Relaxed structures: P-3m1 ZrSe2(0001) on R-3m Ba3V2O8(0001)

7 cells of ZrSe2(0001) on 3 of Ba3V2O8(0001), with [5-4-10] along [10-10]; the film is strained by −0.8% and −0.8% in the plane and +1.9% along its normal. The learned potential PET-MAD placed the film on the substrate, for up to three pairs of terminations. DFT then relaxed up to 6 Å on each side of the interface, with the rest of the substrate held and the rest of the film rigid, and the same atoms of each slab alone.

The interface (27 Ba, 72 O, 56 Se, 18 V and 28 Zr atoms), relaxed in r2SCAN+rVV10:
201
Lattice="0 9.9606 0 -8.6261 -4.9803 0 0 0 57.6" pbc="T T F"
Ba -5.745 -0.002 6.645
Ba -8.62 4.979 6.645
Ba -2.87 4.979 6.645
O -7.123 -2.504 7.107
O -2.897 0.064 7.094
O -7.234 2.442 7.104
O -1.483 2.442 7.104
O -4.248 2.477 7.107
O -5.773 5.044 7.094
O -0.022 5.044 7.094
O -4.359 7.423 7.104
O -1.373 7.457 7.107
V -2.875 1.658 7.695
V -5.75 6.638 7.695
V 0.001 6.638 7.695
O -5.752 -0.006 9.112
O -2.876 4.974 9.112
O -0.001 9.954 9.112
Ba -8.625 -1.654 9.185
Ba -2.874 -1.654 9.185
Ba -5.75 3.327 9.185
O -8.625 1.642 9.407
O -2.874 1.642 9.407
O -5.749 6.622 9.407
V -5.751 0 10.822
V 0 0 10.822
V -2.876 4.98 10.822
O -7.15 -0.808 11.389
O -4.352 -0.808 11.389
O -1.399 -0.808 11.389
O -5.751 1.616 11.389
O 0 1.615 11.389
O -7.227 4.173 11.389
O -4.274 4.173 11.389
O -1.476 4.173 11.389
O -2.875 6.596 11.389
Ba -5.751 -3.32 11.963
Ba -2.875 1.66 11.963
Ba 0 6.64 11.963
Ba -2.875 -1.66 13.595
Ba -5.751 3.32 13.595
Ba 0 3.32 13.595
O -7.227 -4.173 14.169
O -5.751 -1.615 14.169
O -7.15 0.808 14.169
O -4.352 0.808 14.169
O -1.399 0.808 14.169
O -2.875 3.365 14.169
O -4.274 5.788 14.169
O -1.476 5.788 14.169
O 0 8.345 14.169
V -5.751 0 14.752
V 0 0 14.752
V -2.875 4.98 14.752
O -2.875 -1.66 16.197
O -5.751 3.32 16.197
O 0 3.32 16.197
Ba -5.751 -3.32 16.327
Ba -2.875 1.66 16.327
Ba 0 6.64 16.327
O -5.751 0 16.456
O 0 0 16.456
O -2.875 4.98 16.456
V -2.875 -1.66 17.901
V -5.751 3.32 17.901
V 0 3.32 17.901
O -7.227 -2.468 18.484
O -4.274 -2.468 18.484
O -2.875 -0.045 18.484
O -7.15 2.512 18.484
O -4.352 2.512 18.484
O -1.399 2.512 18.484
O -5.751 4.936 18.484
O 0 4.936 18.484
O -1.476 7.493 18.484
Ba -5.751 0 19.059
Ba 0 0 19.059
Ba -2.875 4.98 19.059
Ba -5.751 -3.32 20.69
Ba -2.875 1.66 20.69
Ba 0 6.64 20.69
O -7.227 -0.852 21.264
O -4.274 -0.852 21.264
O -1.476 -0.852 21.264
O -5.751 1.705 21.264
O 0 1.705 21.264
O -7.15 4.128 21.264
O -4.352 4.128 21.264
O -1.399 4.128 21.264
O -2.875 6.685 21.264
V -2.875 -1.66 21.837
V -5.751 3.32 21.838
V 0 3.32 21.821
O -2.97 1.612 23.279
O -8.623 1.761 23.279
O -5.668 6.58 23.279
O -2.877 -1.662 23.547
Ba -5.71 0.028 23.465
O -0.001 3.319 23.523
Ba -8.622 4.934 23.465
Ba -2.917 5.004 23.465
O -5.752 3.319 23.55
V -2.896 1.65 24.989
V -5.732 6.628 24.989
V 0.001 6.663 24.989
O -7.177 -4.041 25.556
O -5.654 -1.723 25.55
O -7.288 0.786 25.553
O -1.541 0.779 25.551
O -4.303 0.941 25.643
O -8.536 3.258 25.64
O -2.786 3.257 25.551
O -4.413 5.764 25.641
O -1.431 5.926 25.554
Ba -2.876 -1.659 26.048
Ba 0 3.321 25.954
Ba -5.751 3.32 26.057
Se -4.955 -0.958 29.1
Se -1.239 -0.209 29.101
Se -7.424 1.884 29.098
Se -3.676 2.599 29.098
Se -6.168 5.487 29.097
Se -2.449 6.158 29.101
Se -0.006 3.324 29.233
Zr -6.552 -2.375 30.748
Zr -2.88 -1.657 30.669
Zr -5.349 1.192 30.663
Zr -1.665 1.881 30.749
Zr -7.802 4.037 30.662
Zr -4.112 4.74 30.664
Zr -0.422 5.483 30.749
Se -5.754 3.323 32.248
Se -8.213 -3.816 32.287
Se -6.968 -0.219 32.288
Se -3.314 0.459 32.278
Se -2.079 4.042 32.288
Se -4.495 6.868 32.278
Se -0.827 7.622 32.278
Se -4.933 -0.946 35.322
Se -1.236 -0.235 35.322
Se -7.397 1.9 35.322
Se -3.7 2.611 35.322
Se -0.003 3.323 35.322
Se -6.165 5.457 35.322
Se -2.468 6.169 35.322
Zr -6.575 -2.368 36.908
Zr -2.878 -1.657 36.908
Zr -5.343 1.189 36.908
Zr -1.646 1.901 36.908
Zr -7.807 4.035 36.908
Zr -4.11 4.747 36.908
Zr -0.413 5.458 36.908
Se -8.218 -3.792 38.493
Se -6.985 -0.234 38.493
Se -3.288 0.477 38.493
Se -5.753 3.323 38.493
Se -2.056 4.035 38.493
Se -4.521 6.88 38.493
Se -0.824 7.592 38.493
Se -4.933 -0.946 41.632
Se -1.236 -0.235 41.632
Se -7.397 1.9 41.632
Se -3.7 2.611 41.632
Se -0.003 3.323 41.632
Se -6.165 5.457 41.632
Se -2.468 6.169 41.632
Zr -6.575 -2.368 43.217
Zr -2.878 -1.657 43.217
Zr -5.343 1.189 43.217
Zr -1.646 1.901 43.217
Zr -7.807 4.035 43.217
Zr -4.11 4.747 43.217
Zr -0.413 5.458 43.217
Se -8.218 -3.792 44.802
Se -6.985 -0.234 44.802
Se -3.288 0.477 44.802
Se -5.753 3.323 44.802
Se -2.056 4.035 44.802
Se -4.521 6.88 44.802
Se -0.824 7.592 44.802
Se -4.936 -0.942 47.817
Se -1.239 -0.23 47.817
Se -7.4 1.904 47.817
Se -3.703 2.616 47.817
Se -0.007 3.327 47.817
Se -6.168 5.462 47.817
Se -2.471 6.173 47.817
Zr -6.566 -2.364 49.39
Zr -2.869 -1.653 49.39
Zr -5.334 1.193 49.39
Zr -1.637 1.904 49.39
Zr -7.798 4.039 49.39
Zr -4.101 4.75 49.39
Zr -0.405 5.462 49.39
Se -8.218 -3.789 50.969
Se -6.986 -0.231 50.969
Se -3.289 0.48 50.969
Se -5.753 3.326 50.969
Se -2.057 4.037 50.969
Se -4.521 6.883 50.969
Se -0.824 7.595 50.969

The strained slab of P-3m1 ZrSe2(0001) alone (56 Se and 28 Zr atoms), relaxed in r2SCAN+rVV10:
84
Lattice="0 9.9606 0 -8.6261 -4.9803 0 0 0 35.84" pbc="T T F"
Se -4.931 -0.94 7.017
Se -1.236 -0.229 7.017
Se -7.396 1.906 7.016
Se -3.7 2.618 7.017
Se -0.002 3.329 7.017
Se -6.164 5.464 7.017
Se -2.469 6.175 7.016
Zr -6.575 -2.371 8.596
Zr -2.879 -1.659 8.596
Zr -5.342 1.187 8.596
Zr -1.645 1.896 8.594
Zr -7.806 4.031 8.595
Zr -4.11 4.745 8.594
Zr -0.415 5.455 8.594
Se -8.219 -3.785 10.167
Se -6.987 -0.226 10.166
Se -3.289 0.485 10.168
Se -5.755 3.331 10.167
Se -2.058 4.042 10.166
Se -4.522 6.888 10.168
Se -0.826 7.6 10.167
Se -4.93 -0.942 13.178
Se -1.233 -0.23 13.178
Se -7.395 1.904 13.178
Se -3.698 2.616 13.178
Se -0.001 3.327 13.178
Se -6.162 5.462 13.178
Se -2.465 6.173 13.178
Zr -6.572 -2.364 14.762
Zr -2.875 -1.652 14.762
Zr -5.34 1.194 14.762
Zr -1.643 1.905 14.762
Zr -7.805 4.04 14.762
Zr -4.108 4.751 14.762
Zr -0.411 5.463 14.762
Se -8.215 -3.787 16.348
Se -6.983 -0.23 16.348
Se -3.286 0.482 16.348
Se -5.751 3.328 16.348
Se -2.054 4.039 16.348
Se -4.518 6.885 16.348
Se -0.821 7.596 16.348
Se -4.93 -0.942 19.487
Se -1.233 -0.23 19.487
Se -7.395 1.904 19.487
Se -3.698 2.616 19.487
Se -0.001 3.327 19.487
Se -6.162 5.462 19.487
Se -2.465 6.173 19.487
Zr -6.572 -2.364 21.072
Zr -2.875 -1.652 21.072
Zr -5.34 1.194 21.072
Zr -1.643 1.905 21.072
Zr -7.805 4.04 21.072
Zr -4.108 4.751 21.072
Zr -0.411 5.463 21.072
Se -8.215 -3.787 22.657
Se -6.983 -0.23 22.657
Se -3.286 0.482 22.657
Se -5.751 3.328 22.657
Se -2.054 4.039 22.657
Se -4.518 6.885 22.657
Se -0.821 7.596 22.657
Se -4.933 -0.937 25.672
Se -1.236 -0.226 25.672
Se -7.398 1.909 25.672
Se -3.701 2.62 25.672
Se -0.004 3.332 25.672
Se -6.165 5.466 25.672
Se -2.469 6.178 25.672
Zr -6.564 -2.36 27.245
Zr -2.867 -1.648 27.245
Zr -5.331 1.198 27.245
Zr -1.634 1.909 27.245
Zr -7.796 4.043 27.245
Zr -4.099 4.755 27.245
Zr -0.402 5.466 27.245
Se -8.216 -3.784 28.824
Se -6.983 -0.227 28.824
Se -3.286 0.485 28.824
Se -5.751 3.33 28.824
Se -2.054 4.042 28.824
Se -4.519 6.888 28.824
Se -0.822 7.599 28.824
